Relaxed structures from a DFT study of gaseous RuO2I2; name: diiododioxoruthenium

They can include metastable forms and fragments. An ion may have rearranged or come apart. Learned potentials proposed many of the starting structures.

The neutral form of RuO2I2 (2 I, 2 O and 1 Ru atoms, singlet), relaxed in ωB97X-D3(BJ):
5
pbc="F F F"
Ru -0.307 -0.321 -0.071
O 0.319 -1.714 -0.676
O -1.841 0.114 0.322
I 0.662 1.567 -1.446
I 1.167 0.353 1.87

The cation of RuO2I2 (2 I, 2 O and 1 Ru atoms, charge +1, doublet), relaxed in ωB97X-D3(BJ):
5
pbc="F F F"
Ru -0.396 -0.374 -0.166
O 0.216 -1.714 -0.867
O -1.927 0.097 0.146
I 0.985 1.653 -0.871
I 1.121 0.338 1.758

The anion of RuO2I2 (2 I, 2 O and 1 Ru atoms, charge -1, doublet), relaxed in ωB97X-D3(BJ):
5
pbc="F F F"
Ru -0.244 -0.271 -0.055
O 0.333 -1.746 -0.66
O -1.884 -0.038 0.289
I 0.613 1.64 -1.547
I 1.182 0.415 1.973
